Relaxed structures from a DFT study of COOH adsorbed on Mo(110)

They can include metastable forms and reference structures, such as a clean host or a free molecule. Learned potentials proposed many of the starting structures, and made any amorphous part.

A slab (CHMo64O2), relaxed in rev-vdW-DF2 with the first 32 atoms held:
68
Lattice="10.9074 0 0 -3.6358 10.2836 0 0 0 22.5" pbc="T T F"
Mo 0 0 6
Mo 2.727 0 6
Mo 5.454 0 6
Mo 8.181 0 6
Mo -0.909 2.571 6
Mo 1.818 2.571 6
Mo 4.545 2.571 6
Mo 7.272 2.571 6
Mo -1.818 5.142 6
Mo 0.909 5.142 6
Mo 3.636 5.142 6
Mo 6.363 5.142 6
Mo -2.727 7.713 6
Mo 0 7.713 6
Mo 2.727 7.713 6
Mo 5.454 7.713 6
Mo 0.909 1.285 8.226
Mo 3.636 1.285 8.226
Mo 6.363 1.285 8.226
Mo 9.089 1.285 8.226
Mo 0 3.856 8.226
Mo 2.727 3.856 8.226
Mo 5.454 3.856 8.226
Mo 8.181 3.856 8.226
Mo -0.909 6.427 8.226
Mo 1.818 6.427 8.226
Mo 4.545 6.427 8.226
Mo 7.272 6.427 8.226
Mo -1.818 8.998 8.226
Mo 0.909 8.998 8.226
Mo 3.636 8.998 8.226
Mo 6.363 8.998 8.226
Mo 4.523 10.246 10.405
Mo 2.719 0.009 10.467
Mo 5.449 0.002 10.466
Mo 10.899 0.002 10.465
Mo -0.91 2.58 10.473
Mo 1.813 2.577 10.464
Mo 4.549 2.576 10.464
Mo 7.281 2.556 10.482
Mo -1.811 5.133 10.487
Mo 0.924 5.147 10.451
Mo 3.64 5.139 10.463
Mo 6.372 5.134 10.461
Mo 0 7.717 10.469
Mo 2.721 7.705 10.462
Mo 5.455 7.705 10.453
Mo 8.178 7.715 10.453
Mo 9.087 1.242 12.635
Mo 0.927 1.292 12.629
Mo 3.631 1.296 12.598
Mo 6.35 1.292 12.609
Mo 2.699 3.863 12.607
Mo 5.488 3.851 12.602
Mo 1.828 6.43 12.604
Mo 4.548 6.431 12.586
Mo 7.286 6.434 12.603
Mo -0.903 6.491 12.573
Mo -1.825 9.025 12.603
Mo 0.927 9.002 12.601
Mo 3.641 9.011 12.584
Mo 6.372 9.011 12.595
Mo 0.062 3.839 12.662
Mo 8.162 3.933 12.679
C 9.771 2.309 14.326
O 9.584 3.648 14.314
H 10.268 0.932 15.522
O 10.179 1.907 15.551

A slab (CHMo64O2), relaxed in rev-vdW-DF2 with the first 32 atoms held:
68
Lattice="10.9074 0 0 -3.6358 10.2836 0 0 0 22.5" pbc="T T F"
Mo 0 0 6
Mo 2.727 0 6
Mo 5.454 0 6
Mo 8.181 0 6
Mo -0.909 2.571 6
Mo 1.818 2.571 6
Mo 4.545 2.571 6
Mo 7.272 2.571 6
Mo -1.818 5.142 6
Mo 0.909 5.142 6
Mo 3.636 5.142 6
Mo 6.363 5.142 6
Mo -2.727 7.713 6
Mo 0 7.713 6
Mo 2.727 7.713 6
Mo 5.454 7.713 6
Mo 0.909 1.285 8.226
Mo 3.636 1.285 8.226
Mo 6.363 1.285 8.226
Mo 9.089 1.285 8.226
Mo 0 3.856 8.226
Mo 2.727 3.856 8.226
Mo 5.454 3.856 8.226
Mo 8.181 3.856 8.226
Mo -0.909 6.427 8.226
Mo 1.818 6.427 8.226
Mo 4.545 6.427 8.226
Mo 7.272 6.427 8.226
Mo -1.818 8.998 8.226
Mo 0.909 8.998 8.226
Mo 3.636 8.998 8.226
Mo 6.363 8.998 8.226
Mo 7.257 2.553 10.445
Mo 0.012 7.732 10.445
Mo 2.724 0.003 10.464
Mo 5.454 0 10.463
Mo 1.812 2.575 10.462
Mo 4.541 2.573 10.463
Mo 9.992 2.566 10.466
Mo -1.814 5.139 10.474
Mo 0.912 5.149 10.466
Mo 3.639 5.143 10.455
Mo 6.371 5.136 10.475
Mo -2.718 7.707 10.475
Mo 2.734 7.713 10.465
Mo 5.459 7.709 10.455
Mo 4.547 10.277 10.465
Mo 7.272 10.281 10.455
Mo 0.901 1.294 12.605
Mo 3.645 1.279 12.606
Mo 6.361 1.292 12.594
Mo 9.099 1.269 12.595
Mo 5.417 3.849 12.599
Mo 8.167 3.782 12.626
Mo 2.718 3.861 12.605
Mo 1.837 6.425 12.595
Mo 4.579 6.411 12.605
Mo 7.241 6.449 12.637
Mo -0.844 6.466 12.627
Mo -1.823 9.035 12.599
Mo 0.903 8.999 12.595
Mo 3.638 8.997 12.593
Mo 6.39 8.973 12.605
Mo 0 3.857 12.675
O 8.565 5.513 14.105
C -1.227 4.724 14.232
O -0.974 4.543 15.55
H -0.173 3.984 15.627

A slab (CHMo64O2), relaxed in rev-vdW-DF2 with the first 32 atoms held:
68
Lattice="10.9074 0 0 -3.6358 10.2836 0 0 0 22.5" pbc="T T F"
Mo 0 0 6
Mo 2.727 0 6
Mo 5.454 0 6
Mo 8.181 0 6
Mo -0.909 2.571 6
Mo 1.818 2.571 6
Mo 4.545 2.571 6
Mo 7.272 2.571 6
Mo -1.818 5.142 6
Mo 0.909 5.142 6
Mo 3.636 5.142 6
Mo 6.363 5.142 6
Mo -2.727 7.713 6
Mo 0 7.713 6
Mo 2.727 7.713 6
Mo 5.454 7.713 6
Mo 0.909 1.285 8.226
Mo 3.636 1.285 8.226
Mo 6.363 1.285 8.226
Mo 9.089 1.285 8.226
Mo 0 3.856 8.226
Mo 2.727 3.856 8.226
Mo 5.454 3.856 8.226
Mo 8.181 3.856 8.226
Mo -0.909 6.427 8.226
Mo 1.818 6.427 8.226
Mo 4.545 6.427 8.226
Mo 7.272 6.427 8.226
Mo -1.818 8.998 8.226
Mo 0.909 8.998 8.226
Mo 3.636 8.998 8.226
Mo 6.363 8.998 8.226
Mo 7.249 2.532 10.406
Mo 0.006 7.735 10.441
Mo 0.002 0.004 10.465
Mo 2.722 0.004 10.464
Mo 1.803 2.579 10.463
Mo 4.538 2.571 10.458
Mo 9.982 2.577 10.48
Mo -1.809 5.143 10.468
Mo 0.897 5.148 10.486
Mo 3.638 5.14 10.454
Mo 6.369 5.133 10.473
Mo -2.72 7.706 10.47
Mo 2.733 7.713 10.466
Mo 5.466 7.705 10.469
Mo 1.814 10.276 10.46
Mo 4.548 10.278 10.463
Mo 0.889 1.318 12.602
Mo 3.636 1.285 12.589
Mo 6.37 1.282 12.582
Mo 9.094 1.276 12.611
Mo 8.117 3.806 12.622
Mo 2.709 3.873 12.601
Mo 5.45 3.864 12.596
Mo 4.567 6.424 12.598
Mo 7.291 6.431 12.649
Mo -0.925 6.501 12.65
Mo 1.878 6.452 12.577
Mo -1.806 8.985 12.608
Mo 0.908 9.002 12.599
Mo 3.633 9.013 12.601
Mo 6.374 8.996 12.594
Mo 0.058 3.869 12.689
C 8.77 5.067 14.207
O -0.769 5.133 14.296
O 8.139 5.486 15.344
H 8.806 5.898 15.938

A slab (CHMo64O2), relaxed in rev-vdW-DF2 with the first 32 atoms held:
68
Lattice="10.9074 0 0 -3.6358 10.2836 0 0 0 22.5" pbc="T T F"
Mo 0 0 6
Mo 2.727 0 6
Mo 5.454 0 6
Mo 8.181 0 6
Mo -0.909 2.571 6
Mo 1.818 2.571 6
Mo 4.545 2.571 6
Mo 7.272 2.571 6
Mo -1.818 5.142 6
Mo 0.909 5.142 6
Mo 3.636 5.142 6
Mo 6.363 5.142 6
Mo -2.727 7.713 6
Mo 0 7.713 6
Mo 2.727 7.713 6
Mo 5.454 7.713 6
Mo 0.909 1.285 8.226
Mo 3.636 1.285 8.226
Mo 6.363 1.285 8.226
Mo 9.089 1.285 8.226
Mo 0 3.856 8.226
Mo 2.727 3.856 8.226
Mo 5.454 3.856 8.226
Mo 8.181 3.856 8.226
Mo -0.909 6.427 8.226
Mo 1.818 6.427 8.226
Mo 4.545 6.427 8.226
Mo 7.272 6.427 8.226
Mo -1.818 8.998 8.226
Mo 0.909 8.998 8.226
Mo 3.636 8.998 8.226
Mo 6.363 8.998 8.226
Mo -1.789 5.175 10.405
Mo 8.173 0.003 10.465
Mo 10.896 0.005 10.467
Mo 1.815 2.573 10.453
Mo 4.555 2.567 10.487
Mo 7.263 2.569 10.472
Mo 9.994 2.578 10.465
Mo 0.917 5.143 10.453
Mo 3.646 5.136 10.461
Mo 6.38 5.138 10.482
Mo 0.005 7.721 10.462
Mo 2.731 7.71 10.463
Mo 5.451 7.707 10.464
Mo 8.177 7.716 10.466
Mo -0.913 10.282 10.469
Mo 1.817 10.267 10.451
Mo 0.881 1.284 12.603
Mo 3.578 1.259 12.574
Mo 9.088 1.267 12.629
Mo -0.008 3.843 12.595
Mo 2.726 3.84 12.602
Mo 8.223 3.875 12.635
Mo -0.919 6.419 12.584
Mo 1.816 6.423 12.586
Mo 4.562 6.397 12.602
Mo 7.262 6.437 12.609
Mo -1.816 8.98 12.601
Mo 0.909 8.989 12.604
Mo 3.621 9.022 12.607
Mo 6.352 8.999 12.598
Mo 6.398 1.231 12.661
Mo 5.377 3.848 12.68
O 6.125 2.601 14.312
C 7.453 2.857 14.32
O 7.972 2.593 15.541
H 8.922 2.827 15.509

A slab (CHMo64O2), relaxed in rev-vdW-DF2 with the first 32 atoms held:
68
Lattice="10.9074 0 0 -3.6358 10.2836 0 0 0 22.5" pbc="T T F"
Mo 0 0 6
Mo 2.727 0 6
Mo 5.454 0 6
Mo 8.181 0 6
Mo -0.909 2.571 6
Mo 1.818 2.571 6
Mo 4.545 2.571 6
Mo 7.272 2.571 6
Mo -1.818 5.142 6
Mo 0.909 5.142 6
Mo 3.636 5.142 6
Mo 6.363 5.142 6
Mo -2.727 7.713 6
Mo 0 7.713 6
Mo 2.727 7.713 6
Mo 5.454 7.713 6
Mo 0.909 1.285 8.226
Mo 3.636 1.285 8.226
Mo 6.363 1.285 8.226
Mo 9.089 1.285 8.226
Mo 0 3.856 8.226
Mo 2.727 3.856 8.226
Mo 5.454 3.856 8.226
Mo 8.181 3.856 8.226
Mo -0.909 6.427 8.226
Mo 1.818 6.427 8.226
Mo 4.545 6.427 8.226
Mo 7.272 6.427 8.226
Mo -1.818 8.998 8.226
Mo 0.909 8.998 8.226
Mo 3.636 8.998 8.226
Mo 6.363 8.998 8.226
Mo 6.386 5.181 10.406
Mo -0.915 10.262 10.442
Mo 5.447 0.007 10.47
Mo 8.168 0.007 10.469
Mo 10.901 0 10.466
Mo 1.83 2.565 10.486
Mo 4.536 2.57 10.468
Mo 7.266 2.58 10.473
Mo 9.996 2.573 10.453
Mo -1.811 5.141 10.458
Mo 0.923 5.134 10.463
Mo 3.652 5.136 10.48
Mo -2.723 7.721 10.46
Mo 0.005 7.708 10.464
Mo 2.725 7.709 10.465
Mo 5.451 7.718 10.462
Mo 0.849 1.261 12.577
Mo 6.342 1.282 12.649
Mo 9.067 1.289 12.598
Mo 0.017 3.839 12.601
Mo 8.185 3.849 12.596
Mo 5.517 3.907 12.622
Mo -0.909 6.428 12.589
Mo 1.838 6.394 12.602
Mo 4.54 6.437 12.611
Mo 7.264 6.431 12.582
Mo -1.817 8.995 12.599
Mo 0.898 9.011 12.608
Mo 3.624 9.001 12.594
Mo 6.366 8.983 12.601
Mo 3.652 1.211 12.651
Mo 2.668 3.844 12.688
C 4.861 2.649 14.21
O 3.492 2.582 14.295
O 5.49 2.24 15.351
H 4.821 1.833 15.946
